Relaxed structures: Fm-3m TmN(100) on F-43m BeTe(110)

6 cells of TmN(100) on 3 of BeTe(110), with [011] along [1-1-2]; the film is strained by +2.4% and −3.5% in the plane and +0.4% along its normal. The learned potential PET-MAD placed the film on the substrate, for up to three pairs of terminations. DFT then relaxed up to 6 Å on each side of the interface, with the rest of the substrate held and the rest of the film rigid, and the same atoms of each slab alone.

The interface (30 Be, 60 N, 30 Te and 60 Tm atoms), relaxed in r2SCAN+rVV10:
180
Lattice="3.9915 5.6448 0 -7.983 5.6448 0 0 0 56" pbc="T T F"
Te 0.005 1.301 6.541
Te -3.986 6.946 6.541
Te 0.005 6.946 6.541
Be -1.99 2.413 7.182
Be -5.982 8.058 7.182
Be -1.99 8.058 7.182
Be 0.002 0.013 8.623
Be -3.989 5.658 8.623
Be 0.002 5.658 8.623
Te -5.985 4.237 8.705
Te -1.993 4.237 8.705
Te 1.998 4.237 8.705
Te 0.002 1.399 10.67
Be -1.994 2.812 10.696
Te -3.989 7.044 10.67
Te 0.002 7.044 10.67
Be -5.985 8.457 10.696
Be -1.994 8.457 10.696
Be 0 0 12.666
Te -5.987 4.234 12.666
Te -1.996 4.234 12.666
Te 1.996 4.234 12.666
Be -3.991 5.645 12.666
Be 0 5.645 12.666
Te 0 1.411 14.662
Be -1.996 2.822 14.662
Be 1.996 2.822 14.662
Te -3.991 7.056 14.662
Te 0 7.056 14.662
Be -1.996 8.467 14.662
Be 0 0 16.658
Te -5.987 4.234 16.658
Te -1.996 4.234 16.658
Te 1.996 4.234 16.658
Be -3.991 5.645 16.658
Be 0 5.645 16.658
Te 0 1.411 18.653
Be -1.996 2.822 18.653
Be 1.996 2.822 18.653
Te -3.991 7.056 18.653
Te 0 7.056 18.653
Be -1.996 8.467 18.653
Te -6.002 4.245 20.631
Te -2.003 4.256 20.645
Te 1.949 4.261 20.62
Be -4.002 5.641 20.614
Be 3.965 5.638 20.625
Be -0.025 5.717 20.72
Te -0.081 1.441 22.63
Be -2.099 2.842 22.619
Be 1.897 2.87 22.588
Te -4.041 7.149 22.567
Be -1.958 8.435 22.58
Te -0.02 7.038 22.793
Be -4.02 5.395 24.11
Be -4.067 10.936 24.176
Te -2.016 9.851 24.608
Te 1.948 4.057 24.71
Te -2.072 4.237 24.675
Be 0.016 5.429 25.663
N 0.065 5.757 27.22
Tm -2.317 5.269 27.631
Tm -0.257 8.166 27.586
N 0.719 1.035 27.72
Tm 0.397 3.297 27.656
Tm 2.436 6.214 27.663
Tm -4.909 7.178 27.671
N -2.601 7.597 27.747
Tm -2.939 9.962 27.659
N -1.907 2.859 27.79
N -4.556 4.819 27.761
N -5.217 9.514 27.824
Tm -1.939 2.923 30.009
N 0.394 3.417 29.986
Tm 2.722 3.862 30.03
Tm -4.599 4.806 30.021
N -2.225 5.28 30.003
N 2.363 6.203 30.001
Tm -7.245 6.671 30.032
N -4.937 7.142 30.016
Tm -2.585 7.627 30.006
N -0.269 8.065 29.968
N -2.908 9.989 30.033
Tm 0.06 5.745 30.069
N 0.732 1.038 32.413
N -1.929 2.919 32.413
Tm 0.399 3.39 32.413
N 2.728 3.86 32.413
N -4.59 4.801 32.413
Tm -2.262 5.271 32.413
N 0.067 5.742 32.413
Tm 2.395 6.212 32.413
Tm -4.923 7.153 32.413
N -2.594 7.623 32.413
Tm -0.266 8.094 32.413
Tm -2.927 9.975 32.413
Tm 0.732 1.038 34.809
Tm -1.929 2.919 34.809
N 0.399 3.39 34.809
Tm 2.728 3.86 34.809
Tm -4.59 4.801 34.809
N -2.262 5.271 34.809
Tm 0.067 5.742 34.809
N 2.395 6.212 34.809
N -4.923 7.153 34.809
Tm -2.594 7.623 34.809
N -0.266 8.094 34.809
N -2.927 9.975 34.809
N 0.732 1.038 37.206
N -1.929 2.919 37.206
Tm 0.399 3.39 37.206
N 2.728 3.86 37.206
N -4.59 4.801 37.206
Tm -2.262 5.271 37.206
N 0.067 5.742 37.206
Tm 2.395 6.212 37.206
Tm -4.923 7.153 37.206
N -2.594 7.623 37.206
Tm -0.266 8.094 37.206
Tm -2.927 9.975 37.206
Tm 0.732 1.038 39.603
Tm -1.929 2.919 39.603
N 0.399 3.39 39.603
Tm 2.728 3.86 39.603
Tm -4.59 4.801 39.603
N -2.262 5.271 39.603
Tm 0.067 5.742 39.603
N 2.395 6.212 39.603
N -4.923 7.153 39.603
Tm -2.594 7.623 39.603
N -0.266 8.094 39.603
N -2.927 9.975 39.603
N 0.732 1.038 41.999
N -1.929 2.919 41.999
Tm 0.399 3.39 41.999
N 2.728 3.86 41.999
N -4.59 4.801 41.999
Tm -2.262 5.271 41.999
N 0.067 5.742 41.999
Tm 2.395 6.212 41.999
Tm -4.923 7.153 41.999
N -2.594 7.623 41.999
Tm -0.266 8.094 41.999
Tm -2.927 9.975 41.999
Tm 0.732 1.038 44.396
Tm -1.929 2.919 44.396
N 0.399 3.39 44.396
Tm 2.728 3.86 44.396
Tm -4.59 4.801 44.396
N -2.262 5.271 44.396
Tm 0.067 5.742 44.396
N 2.395 6.212 44.396
N -4.923 7.153 44.396
Tm -2.594 7.623 44.396
N -0.266 8.094 44.396
N -2.927 9.975 44.396
N 0.731 1.04 46.907
N -1.93 2.921 46.907
Tm 0.4 3.388 46.89
N 2.727 3.862 46.907
N -4.591 4.803 46.907
Tm -2.261 5.27 46.89
N 0.066 5.744 46.907
Tm 2.396 6.21 46.89
Tm -4.922 7.151 46.89
N -2.595 7.625 46.907
Tm -0.265 8.092 46.89
Tm -2.926 9.974 46.89
Tm 0.731 1.035 49.316
Tm -1.93 2.917 49.316
N 0.398 3.389 49.26
Tm 2.727 3.858 49.316
Tm -4.591 4.798 49.316
N -2.263 5.271 49.26
Tm 0.066 5.739 49.316
N 2.394 6.211 49.26
N -4.924 7.152 49.26
Tm -2.595 7.621 49.316
N -0.267 8.093 49.26
N -2.928 9.975 49.26

The strained slab of Fm-3m TmN(100) alone (60 N and 60 Tm atoms), relaxed in r2SCAN+rVV10:
120
Lattice="3.9915 5.6448 0 -7.983 5.6448 0 0 0 35.84" pbc="T T F"
N 0.684 1.103 7.236
N -1.977 2.985 7.236
Tm 0.351 3.454 7.201
N 2.68 3.925 7.236
N -4.638 4.866 7.236
Tm -2.31 5.336 7.201
N 0.019 5.807 7.236
Tm 2.347 6.277 7.201
Tm -4.971 7.218 7.201
N -2.642 7.689 7.236
Tm -0.314 8.158 7.201
Tm -2.975 10.04 7.201
Tm 0.684 1.102 9.534
Tm -1.977 2.984 9.534
N 0.351 3.455 9.518
Tm 2.68 3.925 9.534
Tm -4.638 4.865 9.534
N -2.31 5.336 9.518
Tm 0.019 5.806 9.534
N 2.347 6.277 9.518
N -4.971 7.218 9.518
Tm -2.642 7.688 9.534
N -0.314 8.159 9.518
N -2.975 10.04 9.518
N 0.684 1.103 11.927
N -1.977 2.984 11.927
Tm 0.351 3.455 11.927
N 2.68 3.925 11.927
N -4.638 4.866 11.927
Tm -2.31 5.336 11.927
N 0.019 5.807 11.927
Tm 2.347 6.277 11.927
Tm -4.971 7.218 11.927
N -2.642 7.688 11.927
Tm -0.314 8.159 11.927
Tm -2.975 10.04 11.927
Tm 0.684 1.103 14.324
Tm -1.977 2.984 14.324
N 0.351 3.455 14.324
Tm 2.68 3.925 14.324
Tm -4.638 4.866 14.324
N -2.31 5.336 14.324
Tm 0.019 5.807 14.324
N 2.347 6.277 14.324
N -4.971 7.218 14.324
Tm -2.642 7.688 14.324
N -0.314 8.159 14.324
N -2.975 10.04 14.324
N 0.684 1.103 16.721
N -1.977 2.984 16.721
Tm 0.351 3.455 16.721
N 2.68 3.925 16.721
N -4.638 4.866 16.721
Tm -2.31 5.336 16.721
N 0.019 5.807 16.721
Tm 2.347 6.277 16.721
Tm -4.971 7.218 16.721
N -2.642 7.688 16.721
Tm -0.314 8.159 16.721
Tm -2.975 10.04 16.721
Tm 0.684 1.103 19.117
Tm -1.977 2.984 19.117
N 0.351 3.455 19.117
Tm 2.68 3.925 19.117
Tm -4.638 4.866 19.117
N -2.31 5.336 19.117
Tm 0.019 5.807 19.117
N 2.347 6.277 19.117
N -4.971 7.218 19.117
Tm -2.642 7.688 19.117
N -0.314 8.159 19.117
N -2.975 10.04 19.117
N 0.684 1.103 21.514
N -1.977 2.984 21.514
Tm 0.351 3.455 21.514
N 2.68 3.925 21.514
N -4.638 4.866 21.514
Tm -2.31 5.336 21.514
N 0.019 5.807 21.514
Tm 2.347 6.277 21.514
Tm -4.971 7.218 21.514
N -2.642 7.688 21.514
Tm -0.314 8.159 21.514
Tm -2.975 10.04 21.514
Tm 0.684 1.103 23.911
Tm -1.977 2.984 23.911
N 0.351 3.455 23.911
Tm 2.68 3.925 23.911
Tm -4.638 4.866 23.911
N -2.31 5.336 23.911
Tm 0.019 5.807 23.911
N 2.347 6.277 23.911
N -4.971 7.218 23.911
Tm -2.642 7.688 23.911
N -0.314 8.159 23.911
N -2.975 10.04 23.911
N 0.683 1.105 26.422
N -1.978 2.986 26.422
Tm 0.352 3.453 26.405
N 2.679 3.927 26.422
N -4.639 4.868 26.422
Tm -2.309 5.335 26.405
N 0.018 5.809 26.422
Tm 2.348 6.276 26.405
Tm -4.97 7.216 26.405
N -2.643 7.69 26.422
Tm -0.313 8.157 26.405
Tm -2.974 10.039 26.405
Tm 0.683 1.1 28.831
Tm -1.978 2.982 28.831
N 0.35 3.454 28.774
Tm 2.679 3.923 28.831
Tm -4.639 4.864 28.831
N -2.311 5.336 28.774
Tm 0.018 5.804 28.831
N 2.346 6.277 28.774
N -4.972 7.217 28.774
Tm -2.643 7.686 28.831
N -0.315 8.158 28.774
N -2.976 10.04 28.774
